Relaxed point defects in Bi2TeO6 (Cmce)

Each is one defect in a periodic cell, named by the atoms that it adds and removes. Nearby atoms may have rearranged, and its site needn't be the most stable one. Unless it was free, the lattice is the bulk crystal's, which may come from another functional.

One interstitial H atom (Bi16HO48Te8, charge +1), loosely relaxed in r2SCAN:
73
Lattice="2.6933 -8.3323 5.3858 2.6933 -8.3323 -5.3858 8.0799 8.3323 0" pbc="T T T"
Bi 5.409 -5.456 -5.306
Te 10.735 -0.031 -5.341
O 9.13 -0.423 -4.295
O 4.041 -4.2 -4.033
O 6.738 -4.185 -4.03
O 3.762 -8.73 -3.718
O 5.291 -6.529 -2.997
O 8.056 1.827 -3.047
Bi 2.693 -5.468 -2.758
Bi 8.093 -5.445 -2.754
Te 5.419 -8.371 -2.716
Te 8.071 -0.004 -2.681
Bi 5.382 -2.87 -2.62
Bi 10.764 -2.902 -2.623
O 5.506 -10.206 -2.375
O 8.082 -1.837 -2.327
O 7.057 -7.985 -1.663
O 9.732 0.322 -1.628
O 4.294 0.384 -1.643
O 12.115 -4.182 -1.353
O 9.415 -4.154 -1.348
O 4.037 -4.14 -1.339
O 6.721 -4.147 -1.346
O 9.421 4.176 -1.349
O 9.764 -7.977 -1.089
O 6.996 0.409 -1.085
O 4.473 -8.121 -0.921
O 5.468 -1.821 -0.373
O 8.146 -10.155 -0.331
O 10.835 -1.868 -0.328
O 8.137 6.471 -0.325
Bi 5.362 -11.289 -0.066
Te 8.176 -8.309 -0.074
Bi 2.662 -2.887 -0.056
Bi 8.071 -2.882 -0.063
Bi 5.38 -5.395 0.046
Te 5.4 0.008 -0.005
Te 10.781 -0.03 0.01
Bi 10.769 -5.469 0.073
Bi 8.087 2.875 0.065
H 5.624 -8.374 0.219
O 2.678 -6.52 0.319
O 8.071 -6.485 0.295
O 5.318 1.841 0.35
O 5.279 -14.863 0.393
O 6.327 -8.547 0.913
O 3.777 -0.358 1.048
O 9.168 -0.375 1.052
O 1.353 -4.187 1.341
O 4.034 -4.169 1.345
O 6.729 -4.177 1.349
O 12.12 -4.2 1.344
O 6.742 4.144 1.345
O 9.43 -4.19 1.352
O 9.11 -8.661 1.619
O 6.488 -0.359 1.608
O 3.752 -8.714 1.666
O 8.066 1.825 2.33
O 5.256 -6.492 2.39
Bi 2.699 -5.469 2.615
Bi 8.077 -5.453 2.622
Te 8.119 -0.013 2.666
Te 5.309 -8.307 2.802
Bi 5.362 -2.893 2.766
Bi 10.745 -2.902 2.758
O 5.494 -10.145 3.017
O 8.16 -1.848 3.029
O 9.72 0.335 3.768
O 4.037 -4.185 4.044
O 6.724 -4.169 4.046
O 9.412 -4.177 4.034
O 4.3 -7.995 4.401
Bi 8.076 -2.9 5.317

One interstitial H atom (Bi16HO48Te8, charge -1), loosely relaxed in r2SCAN:
73
Lattice="2.6933 -8.3323 5.3858 2.6933 -8.3323 -5.3858 8.0799 8.3323 0" pbc="T T T"
O 9.262 -0.391 -4.325
O 3.941 -4.185 -3.981
O 6.619 -4.114 -4.015
O 9.392 -4.064 -3.983
O 3.806 -8.731 -3.72
O 5.449 -6.545 -3.056
O 8.202 1.838 -3.094
Bi 7.966 -5.375 -2.78
Te 5.434 -8.381 -2.655
Bi 2.523 -5.462 -2.725
Te 8.17 -0.001 -2.702
Bi 5.233 -2.874 -2.602
Bi 10.665 -2.826 -2.599
O 8.275 -1.852 -2.362
O 5.438 -10.205 -2.186
O 4.347 0.292 -1.708
O 7.083 -8.011 -1.604
O 9.813 0.341 -1.621
O 6.668 -4.163 -1.358
O 6.643 -12.491 -1.295
O 3.956 -4.17 -1.319
O 12.035 -4.159 -1.329
O 9.35 -4.126 -1.323
O 9.346 4.173 -1.34
O 7.128 0.33 -1.159
O 9.803 -7.976 -1
O 4.38 -7.934 -1.042
O 8.271 -10.175 -0.365
O 5.527 -1.978 -0.356
O 8.257 6.509 -0.372
O 10.937 -1.83 -0.326
H 5.058 3.043 -0.222
Bi 2.572 -2.87 -0.064
Bi 7.932 -2.856 -0.086
Bi 5.222 -11.198 -0.024
Bi 10.636 -11.092 -0.043
Te 2.753 -8.32 0.016
Te 8.149 -8.335 0.006
Te 5.432 -0.124 0.002
Te 0.101 0.008 0.019
Bi 7.867 -13.778 0.126
Bi 5.255 -5.443 0.087
Bi 10.647 -5.429 0.064
Bi 7.913 2.934 0.092
O 5.453 2.306 0.256
O 5.495 -14.82 0.397
O 2.728 -6.48 0.366
O 8.092 -6.496 0.367
O 6.536 -8.743 1.039
O 9.27 -0.375 1.117
O 3.755 -0.594 1.212
O 6.656 -4.153 1.35
O 12.03 -4.203 1.347
O 3.962 -4.166 1.378
O 9.344 -4.152 1.361
O 9.362 4.192 1.357
O 3.841 -8.699 1.625
O 9.262 -8.715 1.596
O 6.658 -0.56 1.788
O 5.386 -6.497 2.306
O 8.113 1.829 2.365
Bi 2.552 -5.432 2.63
Bi 7.968 -5.424 2.579
Te 5.45 -8.341 2.672
Bi 5.238 -2.879 2.792
Bi 10.653 -2.846 2.785
Te 8.174 -0.009 2.754
O 5.468 -10.192 3.024
O 8.431 -1.822 3.212
O 9.792 0.451 3.818
O 6.697 -4.143 4.058
O 9.37 -4.118 4.064
O 4.402 -7.969 4.329

One interstitial H atom (Bi16HO48Te8, atomic moments summing to 0.9 μB), loosely relaxed in r2SCAN:
73
Lattice="2.6933 -8.3323 5.3858 2.6933 -8.3323 -5.3858 8.0799 8.3323 0" pbc="T T T"
Bi 5.41 -5.458 -5.295
Te 10.734 -0.03 -5.343
O 9.123 -0.423 -4.305
O 4.038 -4.196 -4.035
O 6.736 -4.181 -4.029
O 3.752 -8.729 -3.719
O 8.066 1.839 -3.054
O 5.281 -6.51 -3.01
Bi 2.692 -5.471 -2.769
Bi 8.092 -5.447 -2.763
Te 5.417 -8.369 -2.718
Te 8.077 -0.004 -2.681
Bi 5.375 -2.868 -2.605
Bi 10.764 -2.899 -2.613
O 5.505 -10.223 -2.366
O 8.094 -1.849 -2.322
O 7.061 -7.986 -1.67
O 9.744 0.323 -1.637
O 4.302 0.374 -1.638
O 12.114 -4.183 -1.353
O 6.72 -4.152 -1.346
O 9.416 -4.157 -1.348
O 4.035 -4.145 -1.336
O 9.418 4.172 -1.349
O 9.78 -7.977 -1.086
O 7.012 0.406 -1.078
O 4.472 -8.125 -0.916
O 5.489 -1.84 -0.373
O 8.168 -10.173 -0.346
O 10.822 -1.882 -0.338
O 8.131 6.462 -0.338
Bi 5.358 -11.286 -0.078
Te 8.182 -8.308 -0.076
Bi 2.656 -2.885 -0.068
Bi 8.068 -2.879 -0.075
Te 5.406 0.008 -0.001
Te 10.777 -0.031 0.011
Bi 10.767 -5.47 0.082
Bi 5.379 -5.399 0.062
Bi 8.083 2.873 0.073
H 5.622 -8.378 0.212
O 2.667 -6.507 0.325
O 8.091 -6.464 0.301
O 5.267 -14.851 0.396
O 5.329 1.857 0.368
O 6.33 -8.546 0.908
O 3.777 -0.358 1.044
O 9.153 -0.372 1.042
O 4.03 -4.166 1.344
O 6.728 -4.176 1.349
O 12.118 -4.194 1.345
O 6.74 4.147 1.345
O 9.428 4.146 1.342
O 9.429 -4.187 1.353
O 9.114 -8.656 1.628
O 6.486 -0.359 1.625
O 3.736 -8.714 1.665
O 8.067 1.834 2.325
O 5.244 -6.466 2.386
Bi 2.701 -5.474 2.603
Bi 8.076 -5.454 2.609
Te 8.122 -0.014 2.666
Te 5.308 -8.307 2.803
Bi 5.356 -2.89 2.777
Bi 10.746 -2.897 2.766
O 5.483 -10.17 3.036
O 8.172 -1.857 3.035
O 9.729 0.335 3.757
O 4.037 -4.187 4.046
O 6.727 -4.171 4.044
O 9.413 -4.179 4.035
O 4.298 -7.992 4.411
Bi 8.073 -2.898 5.309
